Relaxed surfaces of BiAl3Sb4In2 (R3m)

Miller indices refer to the conventional cell with roughly a = 4.4 Å, c = 54.3 Å. A slab's termination, or an adsorbate's site, needn't be the most stable one. Unless it was free, the lattice is the bulk crystal's, which may come from another functional.

A (11-20) slab (15 Al, 5 Bi, 10 In and 20 Sb atoms), relaxed in r2SCAN+rVV10:
50
Lattice="7.7576 0 0 2.5859 18.3266 0 0 0 23.4177" pbc="T T F"
Sb 7.648 10.825 6.774
Sb 5.054 14.731 6.781
Bi 10.252 18.281 6.926
Sb 5.138 3.522 7.146
Sb 2.561 6.977 7.119
In 7.457 13.521 7.576
In 2.297 9.72 7.674
Al 4.873 17.198 7.726
Al 7.466 2.492 7.902
Al 4.9 6.026 7.929
In 6.641 10.039 9.32
In 4.026 13.875 9.296
Sb 4.018 11.044 9.412
Sb 9.138 14.812 9.399
Al 9.186 17.484 9.354
Bi 3.991 0.044 9.483
Al 3.989 2.801 9.463
Al 1.438 6.329 9.468
Sb 6.632 7.201 9.54
Sb 1.42 3.646 9.557
Al 7.827 2.757 11.709
Sb 5.253 3.631 11.709
Al 5.282 6.335 11.709
Sb 2.702 7.173 11.709
In 2.738 10.027 11.709
Sb 7.852 10.987 11.709
In 7.875 13.813 11.709
Sb 5.23 14.771 11.709
Al 5.258 17.435 11.709
Bi 2.638 18.318 11.709
Bi 3.991 0.044 13.935
Sb 1.42 3.646 13.861
Al 1.438 6.329 13.949
Sb 6.632 7.201 13.878
Al 3.989 2.801 13.955
Sb 4.018 11.044 14.006
Sb 9.138 14.812 14.018
In 6.641 10.039 14.098
In 4.026 13.875 14.122
Al 9.186 17.484 14.063
Al 7.466 2.492 15.516
Al 4.9 6.026 15.489
In 2.297 9.72 15.744
Al 4.873 17.198 15.691
In 7.457 13.521 15.842
Sb 5.138 3.522 16.272
Sb 2.561 6.977 16.298
Bi 10.252 18.281 16.492
Sb 7.648 10.825 16.644
Sb 5.054 14.731 16.636

A (0 1 -1 20) slab (15 Al, 5 Bi, 10 In and 20 Sb atoms), relaxed in r2SCAN+rVV10 with the first 10 atoms held:
50
Lattice="4.4788 0 0 0 31.6943 0 0 0 23.7192" pbc="T T F"
Sb 0 18.951 11.716
Al 2.239 17.42 11.792
In 2.239 23.749 11.778
Al 2.239 4.838 11.927
Bi 0 6.421 11.924
Al 2.239 11.172 11.92
Sb 0 12.708 11.851
Sb 0 25.396 11.866
In 2.239 30.184 11.914
Sb 0 0.138 12.004
Sb 0 0.493 7.002
Sb 0 6.895 7.122
Bi 0 12.957 7.122
Sb 0 25.292 7.137
Sb 0 19.011 7.239
In 2.239 30.75 7.804
In 2.239 5.457 7.923
Al 2.239 24.072 7.937
Al 2.239 11.643 7.971
Al 2.239 17.786 8.033
Al 0 20.468 9.489
Sb 2.239 21.977 9.532
In 0 26.908 9.469
In 0 1.656 9.594
Al 0 7.953 9.589
Al 0 14.204 9.598
Sb 2.239 28.6 9.573
Sb 2.239 3.346 9.739
Bi 2.239 9.554 9.707
Sb 2.239 15.729 9.682
Sb 2.239 15.788 13.916
Al 0 14.276 14.035
Sb 2.239 9.575 14.091
Sb 2.239 22.106 14.068
Bi 2.239 3.2 14.158
Al 0 8.055 14.172
In 0 20.414 14.173
Sb 2.239 28.549 14.221
Al 0 1.595 14.264
In 0 26.849 14.327
Al 2.239 11.711 15.647
Al 2.239 5.417 15.724
Al 2.239 30.628 15.829
In 2.239 17.788 15.865
In 2.239 24.15 15.954
Sb 0 12.969 16.378
Sb 0 6.672 16.467
Bi 0 0.255 16.677
Sb 0 19.181 16.741
Sb 0 25.543 16.848

A (11-23) slab (15 Al, 5 Bi, 10 In and 20 Sb atoms), relaxed in r2SCAN+rVV10 with the first 18 atoms held:
50
Lattice="7.7576 0 0 -1.2929 18.4629 0 0 0 25.2318" pbc="T T F"
Al 0 1.628 10.808
Sb 5.172 2.454 10.909
Al 5.172 5.111 11.233
Sb 2.586 5.928 11.333
In 2.586 8.732 11.676
Sb 0 9.749 11.8
In 0 12.536 12.141
Sb 5.172 13.554 12.265
Al 5.172 16.189 12.587
Bi 2.586 17.096 12.698
Al 3.879 1.356 13.031
Sb 1.293 2.182 13.132
Al 1.293 4.839 13.456
Sb 6.465 5.656 13.556
In 6.465 8.46 13.899
Sb 3.879 9.477 14.023
In 3.879 12.264 14.363
Sb 1.293 13.283 14.488
Sb -0.381 10.264 6.915
Sb 4.869 14.103 7.332
Bi 2.366 17.543 7.899
In 2.076 10.12 7.955
In -0.485 12.904 8.034
Sb 1.124 2.554 8.543
Al 4.76 16.452 8.582
Sb 6.29 5.996 8.914
Al 3.46 1.478 9.167
In 6.702 8.739 9.358
Al 0.861 4.947 9.582
Sb 4.14 10.083 9.691
In 3.975 12.973 9.799
Sb 1.287 13.819 9.97
Al 1.366 16.504 10.271
Bi 6.492 17.343 10.466
Al 1.359 15.917 14.886
Bi 6.497 16.805 14.905
Al 0.015 1.078 15.264
Sb 5.223 1.977 15.285
Sb 2.75 5.356 15.679
In 2.077 8.077 15.699
Al 5.371 4.636 15.762
In -0.44 11.602 16.075
Al 4.726 15.384 16.423
Al 3.467 0.61 16.737
Sb -0.446 8.7 16.652
Sb 4.892 12.823 16.961
Al 0.866 4.136 17.106
Bi 2.396 16.432 17.391
Sb 1.154 1.557 17.63
Sb 6.653 5.649 17.806

A (20-25) slab (36 Al, 12 Bi, 24 In and 48 Sb atoms), relaxed in r2SCAN+rVV10 with the first 40 atoms held:
120
Lattice="8.9577 0 0 -2.2394 37.219 0 0 0 24.5319" pbc="T T F"
Al 2.239 35.862 11.05
Al 6.718 35.862 11.05
Al 2.239 5.924 11.078
Al 6.718 5.924 11.078
In 0 13.515 11.053
In 4.479 13.515 11.053
Al 2.239 20.966 11.051
Al 6.718 20.966 11.051
In 0 28.238 11.082
In 4.479 28.238 11.082
Sb 2.239 3.288 11.543
Sb 6.718 3.288 11.543
Sb 0 10.75 11.54
Sb 4.479 10.75 11.54
Bi 2.239 18.264 11.528
Bi 6.718 18.264 11.528
Sb 2.239 33.247 11.511
Sb 6.718 33.247 11.511
Sb 0 25.456 11.572
Sb 4.479 25.456 11.572
Al 0 2.693 12.961
Al 4.479 2.693 12.961
In 2.239 9.966 12.991
In 6.718 9.966 12.991
Al 0 17.589 12.96
Al 4.479 17.589 12.96
Al 2.239 24.87 12.988
Al 6.718 24.87 12.988
In 0 32.461 12.962
In 4.479 32.461 12.962
Sb 0 14.975 13.421
Sb 4.479 14.975 13.421
Bi -2.239 37.21 13.438
Bi 2.239 37.21 13.438
Sb 2.239 7.184 13.482
Sb 6.718 7.184 13.482
Sb 2.239 22.234 13.453
Sb 6.718 22.234 13.453
Sb 0 29.696 13.45
Sb 4.479 29.696 13.45
Sb 2.213 9.748 7.278
Sb 6.741 9.736 7.323
Sb 0.006 32.314 7.27
Sb 4.467 32.314 7.306
Bi -0.039 17.316 7.416
Bi 4.522 17.331 7.401
Sb -0.042 2.439 7.576
Sb 4.495 2.391 7.616
Sb 2.288 24.528 7.608
Sb 6.699 24.476 7.637
In 3.077 12.334 7.747
In 5.926 12.336 7.785
In -1.366 27.073 7.786
In 1.466 27.143 7.86
Al -0.955 34.605 8.017
Al 5.405 34.615 8.047
Al 3.521 4.697 8.233
Al 0.951 19.651 8.223
Al 3.548 19.668 8.233
Al 0.915 4.738 8.258
In 4.455 9.344 8.975
In 0.02 9.493 8.989
Al 2.251 16.946 8.978
Al 6.711 17.013 9.036
In 6.732 31.793 8.956
In 2.222 31.996 8.952
Al 2.204 2.063 9.059
Al 6.729 2.137 9.092
Al 0.032 24.213 9.097
Al 4.475 24.288 9.125
Sb 2.213 14.314 9.569
Sb 6.747 14.35 9.573
Sb 6.692 29.034 9.6
Sb 2.263 29.16 9.639
Sb 4.495 21.638 9.749
Bi 0.023 36.568 9.653
Bi 4.455 36.609 9.653
Sb 4.495 6.61 9.787
Sb -0.013 6.68 9.794
Sb -0.013 21.605 9.756
Al -0.06 6.657 14.935
Al 4.529 6.799 14.911
Al -0.06 21.701 14.912
Al 4.527 21.869 14.88
In 2.279 14.347 15.037
In 6.687 14.527 15.036
Al 0.049 36.628 14.984
Al 4.437 36.789 14.967
In 2.281 29.071 15.059
In 6.687 29.274 15.057
Sb 4.471 4.134 15.249
Sb 6.728 26.406 15.241
Sb 6.737 11.675 15.34
Bi 4.463 19.139 15.28
Sb 4.462 34.12 15.332
Sb -0.006 3.915 15.39
Sb 2.244 26.118 15.421
Sb 2.242 11.423 15.501
Bi -0.007 18.867 15.46
Sb -0.009 33.881 15.491
Al 2.351 2.839 16.177
Al 6.592 2.861 16.208
Al -0.141 25.066 16.155
Al 4.634 25.093 16.179
Al 2.381 17.77 16.315
Al 6.551 17.802 16.345
In -0.118 10.189 16.351
In 4.618 10.228 16.366
In 2.353 32.68 16.412
In 6.577 32.717 16.432
Sb -0.767 22.804 17.312
Sb 5.253 22.828 17.326
Sb 5.257 7.724 17.37
Sb 8.179 7.692 17.363
Bi 2.917 0.549 17.478
Bi 6.02 0.574 17.504
Sb 3.007 15.554 17.563
Sb 5.921 15.587 17.596
Sb 3.017 30.25 17.595
Sb 5.916 30.289 17.628
